Relaxed structures: R-3m Pt3Te4(0001) on Fm-3m Co(110)

5 cells of Pt3Te4(0001) on 8 of Co(110), with [10-10] along [001]; the film is strained by +1.2% and −0.9% in the plane and +0.0% along its normal. The learned potential PET-MAD placed the film on the substrate, for up to three pairs of terminations. DFT then relaxed up to 6 Å on each side of the interface, with the rest of the substrate held and the rest of the film rigid, and the same atoms of each slab alone.

The interface (80 Co, 15 Pt and 20 Te atoms), relaxed in r2SCAN+rVV10:
115
Lattice="0 7.0045 0 -9.9059 -3.5023 0 0 0 35.84" pbc="T T F"
Co -8.668 -1.751 6.852
Co -6.191 -1.751 6.852
Co -8.668 1.751 6.852
Co -6.191 1.751 6.852
Co -3.715 1.751 6.852
Co -1.238 1.751 6.852
Co -3.715 5.253 6.852
Co -1.238 5.253 6.852
Co -7.429 0 8.091
Co -4.953 0 8.091
Co -2.477 0 8.091
Co 0 0 8.091
Co -7.429 3.502 8.091
Co -4.953 3.502 8.091
Co -2.477 3.502 8.091
Co 0 3.502 8.091
Co -8.668 -1.751 9.329
Co -6.191 -1.751 9.329
Co -8.668 1.751 9.329
Co -6.191 1.751 9.329
Co -3.715 1.751 9.329
Co -1.238 1.751 9.329
Co -3.715 5.253 9.329
Co -1.238 5.253 9.329
Co -7.429 0 10.567
Co -4.953 0 10.567
Co -2.477 0 10.567
Co 0 0 10.567
Co -7.429 3.502 10.567
Co -4.953 3.502 10.567
Co -2.477 3.502 10.567
Co 0 3.502 10.567
Co -8.668 -1.751 11.805
Co -6.191 -1.751 11.805
Co -8.668 1.751 11.805
Co -6.191 1.751 11.805
Co -3.715 1.751 11.805
Co -1.238 1.751 11.805
Co -3.715 5.253 11.805
Co -1.238 5.253 11.805
Co -7.431 -0.004 13.037
Co -4.951 -0.008 13.048
Co -2.477 -0.004 13.044
Co -7.426 3.497 13.038
Co -4.953 3.499 13.045
Co -2.479 3.495 13.047
Co 0.001 3.498 13.037
Co -0.004 7 13.037
Co -8.668 -1.765 14.288
Co -6.193 -1.753 14.278
Co -6.186 1.735 14.293
Co -3.719 1.74 14.294
Co -8.667 1.751 14.269
Co -1.237 1.751 14.278
Co -3.711 5.243 14.294
Co -1.245 5.238 14.293
Co -9.897 -0.004 15.485
Co -7.439 -0.005 15.483
Co -4.948 -0.028 15.534
Co -2.473 -0.001 15.502
Co -7.418 3.487 15.489
Co -4.957 3.501 15.502
Co -2.483 3.475 15.532
Co -0.012 6.99 15.487
Co -8.668 -1.8 16.748
Co -6.226 -1.744 16.728
Co -8.669 1.77 16.701
Co -1.206 1.758 16.726
Co -6.172 1.713 16.753
Co -3.753 1.73 16.761
Co -3.678 5.234 16.76
Co -1.258 5.216 16.751
Co -9.88 0.037 17.89
Co -7.459 0.039 17.888
Co -2.462 0.081 17.891
Co -7.418 3.457 17.926
Co -4.969 3.585 17.892
Co -0.012 6.964 17.92
Co -4.952 -0.14 18.018
Co -2.479 3.366 18.01
Te -8.68 1.851 19.543
Te -6.65 -1.683 19.572
Te -0.807 1.822 19.568
Te -4.699 1.787 19.669
Te -2.761 5.289 19.664
Pt -8.682 -0.507 20.791
Pt -4.712 -0.587 20.949
Pt -2.747 2.917 20.948
Pt -6.687 2.968 20.868
Pt -0.771 6.474 20.861
Pt -8.686 -2.818 22.281
Pt -6.714 0.65 22.322
Pt -0.749 4.156 22.32
Pt -2.736 0.613 22.393
Pt -4.726 4.113 22.396
Te -6.715 -1.649 23.547
Te -8.683 1.886 23.522
Te -0.746 1.856 23.543
Te -4.732 1.802 23.591
Te -2.727 5.307 23.589
Te -8.689 -0.495 26.238
Te -4.727 -0.495 26.238
Te -6.708 3.008 26.238
Te -2.746 3.008 26.238
Te -0.764 6.51 26.238
Pt -8.69 -2.817 27.622
Pt -6.708 0.685 27.622
Pt -2.746 0.685 27.622
Pt -4.727 4.187 27.622
Pt -0.765 4.187 27.622
Te -6.708 -1.632 29.022
Te -8.69 1.87 29.022
Te -4.727 1.87 29.022
Te -0.765 1.87 29.022
Te -2.746 5.372 29.022

The strained slab of R-3m Pt3Te4(0001) alone (15 Pt and 20 Te atoms), relaxed in r2SCAN+rVV10:
35
Lattice="0 7.0045 0 -9.9059 -3.5023 0 0 0 22.4" pbc="T T F"
Te -6.706 -1.778 6.547
Te -8.687 1.725 6.547
Te -4.725 1.725 6.547
Te -0.763 1.725 6.547
Te -2.744 5.227 6.547
Pt -8.685 -0.583 7.756
Pt -4.723 -0.583 7.755
Pt -6.704 2.919 7.756
Pt -2.742 2.919 7.756
Pt -0.761 6.421 7.756
Pt -8.686 -2.906 9.214
Pt -6.705 0.596 9.214
Pt -2.743 0.596 9.214
Pt -4.724 4.098 9.214
Pt -0.762 4.098 9.214
Te -6.708 -1.713 10.441
Te -8.69 1.789 10.441
Te -4.727 1.789 10.441
Te -0.765 1.789 10.44
Te -2.746 5.291 10.441
Te -8.685 -0.515 13.108
Te -4.722 -0.515 13.108
Te -6.704 2.987 13.108
Te -2.741 2.987 13.108
Te -0.76 6.49 13.108
Pt -8.685 -2.838 14.491
Pt -6.704 0.665 14.491
Pt -2.742 0.665 14.491
Pt -4.723 4.167 14.491
Pt -0.76 4.167 14.491
Te -6.704 -1.653 15.892
Te -8.685 1.85 15.892
Te -4.723 1.85 15.892
Te -0.76 1.85 15.892
Te -2.742 5.352 15.892

The interface (80 Co, 15 Pt and 20 Te atoms), relaxed in r2SCAN+rVV10:
115
Lattice="0 7.0045 0 -9.9059 -3.5023 0 0 0 35.84" pbc="T T F"
Co -8.668 -1.751 6.911
Co -6.191 -1.751 6.911
Co -8.668 1.751 6.911
Co -6.191 1.751 6.911
Co -3.715 1.751 6.911
Co -1.238 1.751 6.911
Co -3.715 5.253 6.911
Co -1.238 5.253 6.911
Co -7.429 0 8.15
Co -4.953 0 8.15
Co -2.477 0 8.15
Co 0 0 8.15
Co -7.429 3.502 8.15
Co -4.953 3.502 8.15
Co -2.477 3.502 8.15
Co 0 3.502 8.15
Co -8.668 -1.751 9.388
Co -6.191 -1.751 9.388
Co -8.668 1.751 9.388
Co -6.191 1.751 9.388
Co -3.715 1.751 9.388
Co -1.238 1.751 9.388
Co -3.715 5.253 9.388
Co -1.238 5.253 9.388
Co -7.429 0 10.626
Co -4.953 0 10.626
Co -2.477 0 10.626
Co 0 0 10.626
Co -7.429 3.502 10.626
Co -4.953 3.502 10.626
Co -2.477 3.502 10.626
Co 0 3.502 10.626
Co -8.668 -1.751 11.864
Co -6.191 -1.751 11.864
Co -8.668 1.751 11.864
Co -6.191 1.751 11.864
Co -3.715 1.751 11.864
Co -1.238 1.751 11.864
Co -3.715 5.253 11.864
Co -1.238 5.253 11.864
Co -9.902 -0.003 13.099
Co -7.429 -0.001 13.095
Co -4.955 -0.005 13.108
Co -2.475 -0.002 13.097
Co -7.427 3.498 13.107
Co -4.952 3.502 13.095
Co -2.48 3.5 13.1
Co -0.001 7.003 13.096
Co -6.195 -1.755 14.348
Co -6.185 1.745 14.349
Co -8.668 1.759 14.339
Co -1.238 1.761 14.334
Co -3.712 5.26 14.34
Co -8.661 -1.765 14.353
Co -3.72 1.738 14.353
Co -1.237 5.24 14.355
Co -7.434 0.005 15.537
Co -2.465 0.001 15.545
Co -0.009 0.001 15.544
Co -4.948 3.508 15.537
Co -9.893 -0.006 15.562
Co -4.958 -0.021 15.609
Co -7.421 3.482 15.605
Co -2.486 3.495 15.564
Co -8.643 -1.776 16.814
Co -6.222 -1.759 16.808
Co -6.157 1.742 16.808
Co -3.736 1.726 16.813
Co -8.7 1.772 16.788
Co -1.236 1.782 16.764
Co -1.238 5.22 16.828
Co -3.679 5.271 16.791
Co -7.44 0.092 17.899
Co -2.456 0.065 17.948
Co -4.94 3.59 17.897
Co -9.886 -0.028 17.999
Co -0.018 0.062 17.952
Co -2.492 3.469 18.001
Co -4.96 -0.136 18.11
Co -7.421 3.374 18.1
Te -9.103 1.816 19.649
Te -1.224 1.828 19.635
Te -7.154 -1.659 19.719
Te -5.19 1.844 19.725
Te -3.246 5.316 19.654
Pt -1.222 6.405 21.121
Pt -5.183 -0.655 21.229
Pt -9.148 -0.625 21.188
Pt -7.165 2.846 21.225
Pt -3.201 2.877 21.196
Te -9.153 -2.965 22.532
Te -3.195 0.537 22.541
Te -1.22 4.075 22.511
Te -7.165 0.526 22.588
Te -5.186 4.029 22.592
Te -7.166 -1.664 25.144
Te -9.148 1.838 25.144
Te -5.185 1.838 25.144
Te -1.223 1.838 25.144
Te -3.204 5.34 25.144
Pt -9.145 -0.476 26.369
Pt -5.183 -0.476 26.369
Pt -7.164 3.026 26.369
Pt -3.202 3.026 26.369
Pt -1.221 6.529 26.369
Pt -9.147 -2.798 27.838
Pt -7.166 0.705 27.838
Pt -3.204 0.705 27.838
Pt -5.185 4.207 27.838
Pt -1.223 4.207 27.838
Te -7.167 -1.608 29.041
Te -9.148 1.894 29.041
Te -5.186 1.894 29.041
Te -1.223 1.894 29.041
Te -3.204 5.397 29.041

The strained slab of R-3m Pt3Te4(0001) alone (15 Pt and 20 Te atoms), relaxed in r2SCAN+rVV10:
35
Lattice="0 7.0045 0 -9.9059 -3.5023 0 0 0 22.4" pbc="T T F"
Te -7.173 -1.783 6.572
Te -9.154 1.72 6.572
Te -5.191 1.719 6.571
Te -1.229 1.72 6.572
Te -3.21 5.222 6.571
Pt -9.153 -0.6 7.961
Pt -5.191 -0.6 7.961
Pt -7.172 2.902 7.961
Pt -3.21 2.902 7.961
Pt -1.229 6.404 7.961
Te -9.153 -2.92 9.333
Te -7.171 0.582 9.333
Te -3.209 0.582 9.333
Te -5.19 4.085 9.333
Te -1.228 4.084 9.333
Te -7.163 -1.716 11.995
Te -9.144 1.787 11.995
Te -5.182 1.787 11.995
Te -1.219 1.787 11.995
Te -3.2 5.289 11.995
Pt -9.142 -0.527 13.22
Pt -5.179 -0.527 13.22
Pt -7.161 2.975 13.22
Pt -3.198 2.975 13.22
Pt -1.217 6.477 13.22
Pt -9.144 -2.849 14.689
Pt -7.163 0.653 14.689
Pt -3.2 0.653 14.689
Pt -5.181 4.155 14.689
Pt -1.219 4.155 14.689
Te -7.163 -1.659 15.892
Te -9.144 1.843 15.892
Te -5.182 1.843 15.892
Te -1.22 1.843 15.892
Te -3.201 5.345 15.892
